Crystal record: Hg3AsClI2 (Pm)

This crystal was modelled from Cd3SbClI2 (Pm; itself a constructed crystal) by replacing Sb by Bi, then replacing Cd by Hg, then replacing Bi by As.

The geometry is from r2SCAN (our DFT code, 500 eV cutoff) under symmetry constraints. Values from the hybrid HSE06 (our DFT code), PBEsol (VASP) and PBEsol+SOC (our DFT code) follow a separate relaxation.

Computing times, on virtual CPUs of a shared AMD EPYC server
Method | k-points | One run
r2SCAN (our DFT code) | 4×5×3 | 77 s on 1 CPU
r2SCAN (VASP) | 4×5×3 | not given
PBEsol (VASP) | 4×5×3 | not given
PBEsol+SOC (our DFT code) | 4×5×3 | 84 s on 1 CPU
r2SCAN+SOC (our DFT code) | 4×5×3 | 68 s on 2 CPUs
SCAN+rVV10 (VASP) | 4×5×3 | not given
HSE06 (our DFT code) | 3×4×2 | 2.4 min on 1 CPU
B3PW91 (VASP) | 3×4×2 | not given
One run is the wall time to compute the 7-atom cell from scratch, at fixed geometry with those k-points, plus any analysis of its bands, orbitals and charges, which differs between methods. Semilocal runs correct the energies, forces and stresses of HSE06 (our DFT code) and B3PW91 (VASP) for a coarse k-mesh, and a single run's time leaves them out.

The formation energy's elemental references include the I2 molecule. The HSE06 k-mesh is coarse, which can put its gap about 0.1 eV off.

data_Hg3AsClI2
_symmetry_space_group_name_H-M 'Pm'
_symmetry_Int_Tables_number 6
_cell_length_a 6.895
_cell_length_b 4.666
_cell_length_c 7.418
_cell_angle_alpha 90
_cell_angle_beta 99.63
_cell_angle_gamma 90
loop_
_atom_site_label
_atom_site_fract_x
_atom_site_fract_y
_atom_site_fract_z
Cl1 0.118 0.5 0.8891
Hg1 0.9306 0 0.0672
Hg2 0.8117 0 0.5472
Hg3 0.4891 0.5 0.8575
As1 0.6361 0 0.8191
I1 0.164 0 0.4039
I2 0.6283 0.5 0.3015

Property | r2SCAN | HSE06 | PBEsol | PBEsol+SOC
Band gap (eV) | 0.64 | 1.08 | 0.25 | 0.29
Formation energy (eV/atom) | −0.422 | −0.417 | −0.348 | −0.372
Volume per atom (Å³) | 33.61 | 35.99 | 32.39 | 32.34
Bulk modulus (GPa) | n/a | n/a | 16 | 13
Harmonic-mean electron mass (m_e) | 0.097 | 0.129 | n/a | n/a
Harmonic-mean hole mass (m_e) | 0.14 | 0.18 | n/a | n/a
Shear modulus (GPa) | n/a | n/a | 7 | 7

In r2SCAN the gap is direct. Local-orbital LDA in the program SIESTA disagrees on the volume per atom, giving 29.76 Å³.

At 0 K, r2SCAN finds no imaginary vibration at the zone centre.